Relaxed surfaces of RuAsS (P21/c)

Miller indices refer to the conventional cell with roughly a = 6.0 Å, b = 5.9 Å, c = 6.0 Å, beta = 112.8°. A slab's termination, or an adsorbate's site, needn't be the most stable one. Unless it was free, the lattice is the bulk crystal's, which may come from another functional.

A (100) slab (8 As, 8 Ru and 8 S atoms), relaxed in RPBE:
24
Lattice="5.9729 0 0 0 6.0395 0 0 0 23.8485" pbc="T T F"
S 5.228 2.659 7.354
S 3.732 5.679 7.354
Ru 5.866 0.467 7.962
Ru 3.093 3.487 7.962
As 2.174 1.251 8.09
As 0.812 4.271 8.09
As 5.171 1.054 10.097
As 3.788 4.073 10.097
Ru 2.955 1.852 10.708
Ru 0.032 4.871 10.708
S 0.762 2.647 11.042
S 2.225 5.667 11.042
S 3.748 2.534 12.806
S 5.211 5.554 12.806
Ru 3.018 0.31 13.14
Ru 5.941 3.33 13.14
As 0.802 1.108 13.752
As 2.185 4.128 13.752
As 3.798 0.911 15.758
As 5.161 3.931 15.758
Ru 0.107 1.695 15.887
Ru 2.88 4.714 15.887
S 2.241 2.522 16.494
S 0.745 5.542 16.494

A (100) slab with H added as an adsorbate (8 As, 1 H, 8 Ru and 8 S atoms), relaxed in RPBE with the first 16 atoms held:
25
Lattice="5.9729 0 0 0 6.0395 0 0 0 23.8485" pbc="T T F"
S 5.228 2.659 6.104
S 3.732 5.679 6.104
Ru 5.866 0.467 6.712
Ru 3.093 3.487 6.712
As 2.174 1.251 6.84
As 0.812 4.271 6.84
As 5.171 1.054 8.847
As 3.788 4.073 8.847
Ru 2.955 1.852 9.458
Ru 0.032 4.871 9.458
S 0.762 2.647 9.792
S 2.225 5.667 9.792
S 3.748 2.534 11.556
S 5.211 5.554 11.556
Ru 3.018 0.31 11.89
Ru 5.941 3.33 11.89
As 0.802 1.115 12.49
As 2.179 4.107 12.493
As 3.822 1.05 14.491
As 5.206 4.065 14.478
Ru 0.133 1.821 14.601
Ru 2.961 4.892 14.619
S 0.767 5.664 15.212
S 2.27 2.599 15.281
H 3.233 4.901 16.222

A (100) slab with H added as an adsorbate (8 As, 1 H, 8 Ru and 8 S atoms), relaxed in RPBE with the first 16 atoms held:
25
Lattice="5.9729 0 0 0 6.0395 0 0 0 23.8485" pbc="T T F"
S 5.228 2.659 6.104
S 3.732 5.679 6.104
Ru 5.866 0.467 6.712
Ru 3.093 3.487 6.712
As 2.174 1.251 6.84
As 0.812 4.271 6.84
As 5.171 1.054 8.847
As 3.788 4.073 8.847
Ru 2.955 1.852 9.458
Ru 0.032 4.871 9.458
S 0.762 2.647 9.792
S 2.225 5.667 9.792
S 3.748 2.534 11.556
S 5.211 5.554 11.556
Ru 3.018 0.31 11.89
Ru 5.941 3.33 11.89
As 0.781 1.084 12.624
As 2.203 4.118 12.666
As 3.777 0.259 14.354
As 5.184 3.344 14.492
Ru 0.061 1.07 14.861
Ru 2.887 4.119 14.927
S 2.211 1.902 15.367
S 0.728 4.944 15.403
H 2.515 1.611 16.671
